Relaxed surfaces of OsRu3Si4 (R-3m)

Miller indices refer to the conventional cell with roughly a = 4.1 Å, c = 20.2 Å. A slab's termination, or an adsorbate's site, needn't be the most stable one. Unless it was free, the lattice is the bulk crystal's, which may come from another functional.

A (11-20) slab (5 Os, 15 Ru and 20 Si atoms), relaxed in r2SCAN:
40
Lattice="7.1504 0 0 -2.3851 6.7434 0 0 0 22.6793" pbc="T T F"
Si 2.371 0.846 7.179
Si 0.005 2.52 7.178
Si 4.761 4.224 7.178
Si 2.394 5.897 7.179
Os 0 0 7.309
Ru 4.762 1.685 7.295
Ru 2.383 3.372 7.298
Ru 0.003 5.059 7.295
Si 5.953 0.841 9.246
Si 3.568 2.527 9.236
Si 1.197 4.216 9.236
Si -1.187 5.903 9.246
Ru 3.575 0 9.316
Ru 1.206 1.696 9.325
Os -1.193 3.372 9.32
Ru 3.559 5.047 9.325
Os 0 0 11.34
Si 2.393 0.846 11.34
Ru 4.758 1.678 11.34
Si 0.007 2.534 11.34
Ru 2.383 3.372 11.34
Si 4.759 4.209 11.34
Ru 0.008 5.066 11.34
Si 2.372 5.898 11.34
Ru 3.575 0 13.364
Si 5.953 0.841 13.433
Ru 1.206 1.696 13.354
Si 3.568 2.527 13.443
Os -1.193 3.372 13.359
Si 1.197 4.216 13.443
Ru 3.559 5.047 13.354
Si -1.187 5.903 13.433
Os 0 0 15.371
Ru 4.762 1.685 15.385
Ru 2.383 3.372 15.381
Ru 0.003 5.059 15.385
Si 2.371 0.846 15.5
Si 0.005 2.52 15.501
Si 4.761 4.224 15.501
Si 2.394 5.897 15.5

A (01-18) slab (5 Os, 15 Ru and 20 Si atoms), relaxed in r2SCAN:
40
Lattice="4.1297 0 0 0 11.679 0 0 0 22.6932" pbc="T T F"
Si 2.065 1.478 7.204
Si 2.065 4.423 7.161
Si 2.065 7.252 7.166
Si 2.065 10.184 7.214
Ru 0 2.932 7.301
Os 0 5.838 7.323
Ru 0 8.74 7.307
Ru 0 11.674 7.296
Si 0 1.45 9.235
Si 0 10.212 9.237
Os 2.065 2.914 9.329
Si 0 4.381 9.264
Si 0 7.299 9.265
Ru 2.065 8.754 9.324
Ru 2.065 11.666 9.31
Ru 2.065 5.841 9.352
Ru 0 5.837 11.347
Si 2.065 7.292 11.34
Ru 0 8.75 11.332
Si 2.065 10.208 11.339
Os 0 11.676 11.347
Si 2.065 1.465 11.354
Ru 0 2.923 11.362
Si 2.065 4.381 11.353
Ru 2.065 5.832 13.341
Ru 2.065 0.007 13.383
Ru 2.065 2.919 13.369
Si 0 4.374 13.428
Si 0 7.292 13.429
Os 2.065 8.759 13.364
Si 0 1.461 13.456
Si 0 10.223 13.458
Ru 0 -0.001 15.397
Ru 0 2.933 15.386
Os 0 5.835 15.37
Ru 0 8.741 15.392
Si 2.065 1.489 15.48
Si 2.065 4.421 15.528
Si 2.065 7.25 15.532
Si 2.065 10.195 15.489

A (10-14) slab (4 Os, 12 Ru and 16 Si atoms), relaxed in r2SCAN:
32
Lattice="4.1297 0 0 0 8.2572 0 0 0 26.1072" pbc="T T F"
Si 0 6.192 7.544
Si 0 2.065 7.559
Ru 0 0.007 8.731
Ru 2.065 2.067 8.737
Ru 0 4.121 8.734
Os 2.065 6.189 8.754
Si 2.065 0.012 9.964
Si 2.065 4.116 9.974
Si 0 2.069 10.176
Si 0 6.19 10.192
Os 0 0.002 11.609
Ru 2.065 2.075 11.606
Ru 0 4.128 11.599
Ru 2.065 6.184 11.636
Si 2.065 4.135 13.013
Si 2.065 8.251 13.02
Si 0 2.072 13.087
Si 0 6.187 13.094
Os 2.065 2.063 14.498
Ru 0 4.138 14.471
Ru 2.065 6.194 14.508
Ru 0 8.247 14.501
Si 2.065 4.133 15.915
Si 2.065 8.254 15.931
Si 0 2.053 16.143
Si 0 6.207 16.133
Ru 2.065 2.058 17.376
Os 0 4.133 17.354
Ru 2.065 6.201 17.373
Ru 0 8.256 17.37
Si 2.065 0 18.548
Si 2.065 4.131 18.563

A (01-15) slab (4 Os, 12 Ru and 16 Si atoms), relaxed in r2SCAN with the first 12 atoms held:
32
Lattice="4.1297 0 0 2.0648 8.9985 0 0 0 24.8002" pbc="T T F"
Os 2.065 6.152 10.553
Si 4.13 4.725 10.883
Ru 2.065 3.303 11.216
Si 4.13 1.884 11.553
Ru 2.065 0.468 11.892
Si 2.065 8.051 12.232
Ru 4.13 6.632 12.568
Si 2.065 5.209 12.902
Os 4.13 3.783 13.232
Si 2.065 2.356 13.562
Ru 4.13 0.934 13.895
Si 4.13 8.513 14.232
Ru 2.065 2.221 7.374
Si 4.13 0.967 7.544
Os 4.13 8.499 7.991
Si 2.065 7.113 8.165
Ru 4.129 5.63 8.601
Si 2.065 4.171 8.809
Ru 4.13 2.818 9.316
Si 2.065 1.398 9.558
Ru 2.065 8.979 9.953
Si 4.13 7.527 10.176
Ru 2.065 7.107 14.518
Si 4.13 5.71 14.931
Ru 2.065 4.298 15.19
Si 4.129 2.852 15.708
Os 2.065 1.456 15.87
Si 4.13 0.091 16.326
Ru 4.13 7.628 16.457
Si 2.065 6.249 16.899
Ru 4.13 4.769 17.147
Si 2.063 3.354 17.422
